Relaxed structures: Im-3m Cs(110) on Fm-3m Cu(111)

4 cells of Cs(110) on 20 of Cu(111), with [1-10] along [2-1-1]; the film is strained by +2.4% and +0.4% in the plane and −0.5% along its normal. The learned potential PET-MAD placed the film on the substrate, for up to three pairs of terminations. DFT then relaxed up to 6 Å on each side of the interface, with the rest of the substrate held and the rest of the film rigid, and the same atoms of each slab alone.

The interface (Cs12Cu120), relaxed in r2SCAN+rVV10:
132
Lattice="-7.5718 4.3716 0 -6.3098 -10.929 0 0 0 35.84" pbc="T T F"
Cu -8.833 -8.019 6.992
Cu -6.309 -8.019 6.992
Cu -12.619 -5.834 6.992
Cu -10.095 -5.834 6.992
Cu -7.571 -5.834 6.992
Cu -5.047 -5.834 6.992
Cu -11.357 -3.648 6.992
Cu -8.833 -3.648 6.992
Cu -6.309 -3.648 6.992
Cu -3.785 -3.648 6.992
Cu -10.095 -1.462 6.992
Cu -7.571 -1.462 6.992
Cu -5.047 -1.462 6.992
Cu -2.523 -1.462 6.992
Cu -8.833 0.724 6.992
Cu -6.309 0.724 6.992
Cu -3.785 0.724 6.992
Cu -1.261 0.724 6.992
Cu -7.571 2.909 6.992
Cu -5.047 2.909 6.992
Cu -6.31 -9.477 9.019
Cu -10.096 -7.291 9.019
Cu -7.572 -7.291 9.019
Cu -5.048 -7.291 9.019
Cu -11.358 -5.105 9.019
Cu -8.834 -5.106 9.019
Cu -6.31 -5.106 9.019
Cu -3.786 -5.106 9.019
Cu -10.096 -2.92 9.019
Cu -7.572 -2.92 9.019
Cu -5.048 -2.92 9.019
Cu -2.524 -2.92 9.019
Cu -8.834 -0.734 9.019
Cu -6.31 -0.734 9.019
Cu -3.786 -0.734 9.019
Cu -1.262 -0.734 9.019
Cu -7.572 1.452 9.019
Cu -5.048 1.452 9.019
Cu -2.524 1.452 9.019
Cu -6.31 3.638 9.019
Cu -10.091 -8.741 11.052
Cu -7.567 -8.741 11.052
Cu -13.877 -6.555 11.052
Cu -11.353 -6.555 11.052
Cu -8.829 -6.555 11.052
Cu -6.305 -6.555 11.052
Cu -12.615 -4.369 11.052
Cu -10.091 -4.369 11.052
Cu -7.567 -4.369 11.052
Cu -5.043 -4.369 11.052
Cu -11.353 -2.184 11.052
Cu -8.829 -2.184 11.052
Cu -6.305 -2.184 11.052
Cu -3.781 -2.184 11.052
Cu -10.091 0.002 11.052
Cu -7.567 0.002 11.052
Cu -5.043 0.002 11.052
Cu -2.519 0.002 11.052
Cu -8.829 2.188 11.052
Cu -6.305 2.188 11.052
Cu -7.567 -10.197 13.099
Cu -11.351 -8.009 13.098
Cu -8.829 -8.01 13.104
Cu -6.303 -8.009 13.099
Cu -12.615 -5.824 13.093
Cu -10.09 -5.826 13.098
Cu -7.567 -5.824 13.093
Cu -5.041 -5.826 13.098
Cu -11.352 -3.639 13.103
Cu -8.829 -3.637 13.099
Cu -6.305 -3.638 13.1
Cu -3.781 -3.638 13.098
Cu -10.09 -1.452 13.096
Cu -7.564 -1.454 13.098
Cu -5.042 -1.453 13.1
Cu -2.516 -1.453 13.098
Cu -8.829 0.733 13.096
Cu -6.305 0.733 13.099
Cu -3.781 0.733 13.093
Cu -7.566 2.919 13.104
Cu -6.307 -9.463 15.133
Cu -12.613 -7.269 15.136
Cu -7.568 -7.266 15.139
Cu -11.36 -5.1 15.136
Cu -8.834 -5.093 15.135
Cu -6.307 -5.098 15.132
Cu -3.786 -5.094 15.141
Cu -10.095 -2.897 15.143
Cu -7.569 -2.901 15.149
Cu -5.052 -2.903 15.144
Cu -2.521 -2.902 15.14
Cu -8.827 -0.723 15.132
Cu -6.311 -0.723 15.149
Cu -3.778 -0.717 15.132
Cu -7.578 1.463 15.143
Cu -5.045 1.468 15.135
Cu -2.53 1.459 15.139
Cu -10.095 -7.277 15.16
Cu -5.046 -7.275 15.157
Cu -1.262 -0.721 15.158
Cu -7.583 -8.726 17.127
Cu -10.109 -4.359 17.139
Cu -10.089 0.007 17.145
Cu -6.317 2.208 17.139
Cu -6.308 -10.922 17.178
Cu -10.095 -8.732 17.201
Cu -5.044 -8.731 17.177
Cu -11.36 -6.545 17.225
Cu -8.834 -6.547 17.201
Cu -6.313 -6.544 17.213
Cu -3.786 -6.544 17.219
Cu -7.565 -4.361 17.153
Cu -5.058 -4.363 17.163
Cu -8.836 -2.169 17.193
Cu -6.311 -2.174 17.226
Cu -3.789 -2.164 17.161
Cu -1.264 -2.175 17.219
Cu -7.577 0.01 17.194
Cu -5.045 0.005 17.154
Cu -2.527 0.013 17.214
Cs -6.785 -9.165 20.212
Cs -8.949 -4.309 20.213
Cs -3.628 -3.698 20.208
Cs -5.777 1.192 20.214
Cs -11.266 -6.611 24.614
Cs -5.903 -6.065 24.614
Cs -8.111 -1.147 24.614
Cs -2.748 -0.6 24.614
Cs -7.479 -8.798 28.941
Cs -9.687 -3.88 28.941
Cs -4.324 -3.334 28.941
Cs -6.532 1.584 28.941

The strained slab of Im-3m Cs(110) alone (Cs12), relaxed in r2SCAN+rVV10:
12
Lattice="-7.5718 4.3716 0 -6.3098 -10.929 0 0 0 22.4" pbc="T T F"
Cs -7.556 -8.753 6.851
Cs -9.767 -3.817 6.859
Cs -4.41 -3.271 6.853
Cs -6.589 1.644 6.859
Cs -11.316 -6.588 11.222
Cs -5.953 -6.042 11.222
Cs -8.161 -1.124 11.222
Cs -2.798 -0.577 11.222
Cs -7.529 -8.775 15.549
Cs -9.738 -3.857 15.549
Cs -4.374 -3.311 15.549
Cs -6.583 1.607 15.549
